Relaxed surfaces of ZrSc2Te4 (Cmmm)

Miller indices refer to the conventional cell with roughly a = 8.2 Å, b = 11.6 Å, c = 4.1 Å. A slab's termination, or an adsorbate's site, needn't be the most stable one. Unless it was free, the lattice is the bulk crystal's, which may come from another functional.

A (201) slab (8 Sc, 16 Te and 4 Zr atoms), relaxed in r2SCAN+rVV10:
28
Lattice="8.1687 0 0 0.1064 8.168 0 0 0 23.7823" pbc="T T F"
Te 3.944 3.893 7.085
Te 8.147 4.019 7.406
Te 4.124 8.094 7.406
Te 8.222 8.116 7.441
Sc 6.061 1.999 7.776
Sc 2.078 6.034 7.776
Zr 1.981 1.956 7.934
Te 6.144 6.064 10.338
Sc 8.191 4.123 10.381
Sc 4.229 8.136 10.381
Te 6.072 2.118 10.53
Te 2.197 6.044 10.53
Zr 8.211 8.104 10.509
Te 2.06 2.034 10.687
Te 4.211 4.156 13.095
Te 4.074 0.146 13.253
Te 0.199 4.072 13.253
Zr 6.335 6.253 13.274
Te 0.127 0.125 13.445
Sc 6.249 2.067 13.402
Sc 2.148 6.222 13.402
Zr 4.289 4.234 15.848
Sc 4.193 0.156 16.006
Sc 0.21 4.191 16.006
Te 6.324 6.242 16.342
Te 6.292 2.171 16.376
Te 2.253 6.264 16.376
Te 2.327 2.297 16.697

A (010) slab (12 Sc, 24 Te and 6 Zr atoms), relaxed in r2SCAN+rVV10:
42
Lattice="4.0463 0 0 0 16.6979 0 0 0 32.2153" pbc="T T F"
Te 2.023 2.04 7.448
Te 2.023 14.754 7.392
Zr 0 0.044 7.943
Te 0 8.344 9.883
Te 0 12.382 9.966
Te 0 4.333 10.064
Sc 2.023 14.446 10.319
Sc 2.023 2.271 10.393
Sc 2.023 10.387 10.539
Sc 2.023 6.327 10.623
Te 0 0.011 10.713
Zr 0 12.442 12.961
Zr 0 4.244 13.054
Te 2.023 14.574 13.146
Te 2.023 2.118 13.232
Te 2.023 10.295 13.265
Te 2.023 6.385 13.358
Te 0 12.511 15.995
Sc 2.023 14.593 15.999
Sc 2.023 2.087 16.108
Te 0 4.185 16.115
Sc 2.023 10.436 16.108
Te 0 16.687 16.1
Sc 2.023 6.279 16.216
Te 0 8.361 16.22
Te 2.023 14.487 18.858
Te 2.023 2.057 18.983
Te 2.023 10.577 18.95
Te 2.023 6.298 19.069
Zr 0 16.628 19.161
Zr 0 8.43 19.254
Te 0 4.164 21.502
Sc 2.023 14.545 21.592
Sc 2.023 10.485 21.676
Sc 2.023 1.904 21.823
Sc 2.023 6.426 21.896
Te 0 8.49 22.249
Te 0 16.54 22.151
Te 0 12.529 22.332
Zr 0 4.131 24.272
Te 2.023 2.134 24.768
Te 2.023 6.118 24.823

A (110) slab (8 Sc, 16 Te and 4 Zr atoms), relaxed in r2SCAN+rVV10:
28
Lattice="7.0962 0 0 0 8.0925 0 0 0 28.503" pbc="T T F"
Sc 5.985 2.023 8.243
Te 1.408 2.023 9.116
Te 4.611 4.175 9.078
Te 1.113 6.069 9.146
Te 4.611 7.964 9.078
Zr 7.018 0.059 10.805
Zr 7.018 3.987 10.805
Sc 3.62 2.023 10.868
Sc 3.452 6.069 10.865
Te 5.797 6.069 12.541
Te 2.345 0.035 12.589
Te 2.345 4.011 12.589
Te 5.868 2.023 12.665
Sc 1.049 6.069 14.132
Sc 1.136 2.023 14.371
Te 3.412 6.069 15.838
Te 6.936 4.081 15.914
Te 6.936 8.057 15.914
Te 3.484 2.023 15.962
Sc 5.829 2.023 17.638
Sc 5.66 6.069 17.635
Zr 2.263 4.106 17.698
Zr 2.263 8.033 17.698
Te 4.67 0.129 19.425
Te 1.071 2.023 19.357
Te 4.67 3.918 19.425
Te 0.777 6.069 19.387
Sc 3.296 6.069 20.259

A (311) slab (20 Sc, 40 Te and 10 Zr atoms), relaxed in r2SCAN+rVV10:
70
Lattice="10.7631 0 0 3.2038 16.0202 0 0 0 26.2427" pbc="T T F"
Te 9.789 0.46 7.723
Te 12.287 12.106 7.856
Te 10.729 4.261 7.998
Sc 3.423 14.066 7.999
Te 11.49 8.242 8.09
Te 8.585 13.106 8.61
Te 6.885 5.131 8.663
Sc 8.453 2.723 8.864
Sc 10.046 10.603 8.92
Zr 11.07 14.61 8.945
Te 6.12 0.986 9.041
Zr 9.37 6.548 9.003
Te 7.678 8.975 9.132
Sc 5.494 7.268 10.042
Sc 7.279 15.276 9.983
Te 2.312 1.535 10.142
Te 3.187 5.598 10.218
Te 3.977 9.675 10.282
Te 4.913 13.511 10.254
Zr 13.815 15.873 10.584
Sc 0.877 3.948 10.734
Sc 13.145 12.1 10.69
Zr 1.698 8.009 10.897
Te 9.244 2.393 11.49
Te 10.834 10.43 11.569
Te 10.091 6.347 11.662
Te 11.594 14.316 11.671
Sc 6.884 0.729 11.863
Sc 8.444 8.785 11.966
Te 5.396 3.105 12.481
Te 6.275 6.969 12.681
Te 7.012 11.112 12.705
Te 7.84 15.03 12.689
Zr 3.012 1.481 13.051
Sc 3.843 5.441 13.121
Sc 5.445 13.451 13.121
Zr 4.675 9.4 13.192
Te 3.878 15.789 13.537
Te 1.412 3.912 13.562
Te 3.05 11.871 13.553
Te 2.291 7.776 13.762
Sc 10.006 2.096 14.277
Sc 11.565 10.152 14.38
Te 8.358 4.534 14.581
Te 10.059 12.585 14.572
Te 7.616 0.451 14.674
Te 9.205 8.488 14.753
Zr 5.988 2.872 15.346
Sc 6.809 6.934 15.508
Sc 8.508 14.801 15.552
Zr 7.838 11.028 15.659
Te 3.709 1.207 15.96
Te 4.5 5.283 16.024
Te 5.977 13.39 15.989
Te 5.374 9.346 16.101
Sc 2.192 3.613 16.201
Sc 3.611 11.625 16.26
Te 10.772 1.906 17.11
Zr 9.079 4.333 17.239
Te 12.33 9.895 17.202
Sc 8.403 0.279 17.323
Zr 10.583 12.291 17.298
Sc 9.996 8.159 17.379
Te 11.564 5.75 17.58
Te 13.068 13.795 17.632
Te 6.959 2.639 18.153
Te 7.721 6.62 18.244
Sc 7.467 12.835 18.244
Te 9.366 14.795 18.387
Te 8.661 10.421 18.52

A (010) slab (6 Sc, 12 Te and 3 Zr atoms), relaxed in r2SCAN+rVV10 with the first 7 atoms held:
21
Lattice="4.0463 0 0 0 8.3489 0 0 0 29.4491" pbc="T T F"
Te 2.023 2.04 13.238
Zr 0 4.174 13.238
Te 2.023 6.309 13.238
Te 0 0 16.005
Sc 2.023 2.087 16.108
Sc 2.023 6.262 16.108
Te 0 4.174 16.211
Te 2.023 2.004 7.452
Te 2.023 6.344 7.452
Zr 0 0 7.94
Te 0 4.174 10.232
Sc 2.023 2.14 10.368
Sc 2.023 6.209 10.368
Te 0 0 10.736
Te 2.023 2.148 18.932
Te 2.023 6.201 18.932
Zr 0 0 19.141
Sc 2.023 2.071 21.648
Sc 2.023 6.278 21.648
Te 0 0 22.192
Te 0 4.174 22.257

A (311) slab (10 Sc, 20 Te and 5 Zr atoms), relaxed in r2SCAN+rVV10 with the first 14 atoms held:
35
Lattice="8.1687 0 0 -2.1106 10.5541 0 0 0 25.719" pbc="T T F"
Zr 0 0 10.873
Sc 4.084 0 10.873
Te 3.97 8.52 11.455
Te -0.018 8.577 11.473
Sc 6.111 6.628 11.997
Te 0.084 4.735 12.539
Te 4.071 4.679 12.521
Sc 2.08 2.702 13.121
Zr 6.164 2.702 13.121
Te 0.089 0.725 13.722
Te 4.076 0.668 13.704
Sc 4.107 9.33 14.246
Te 2.067 7.38 14.769
Te 6.248 7.437 14.788
Te 5.665 9.511 7.884
Te 1.903 9.7 7.928
Sc 1.725 0.608 8.078
Te 1.634 5.735 8.353
Sc 3.73 7.647 8.841
Zr -0.262 7.91 8.818
Te 5.89 5.767 9.115
Sc -0.149 4.046 9.891
Te 6.075 1.962 10.223
Te 2.093 2.134 10.31
Sc 0.034 5.342 15.425
Zr 4.204 5.33 15.383
Te 2.099 3.398 16.013
Te 6.231 3.375 16.052
Sc 4.16 1.441 16.348
Te 4.17 10.149 17.144
Zr 2.124 8.05 17.424
Sc 6.29 8.152 17.473
Te 0.209 10.188 17.697
Te 0.091 6.215 18.231
Te 4.22 6.276 18.227
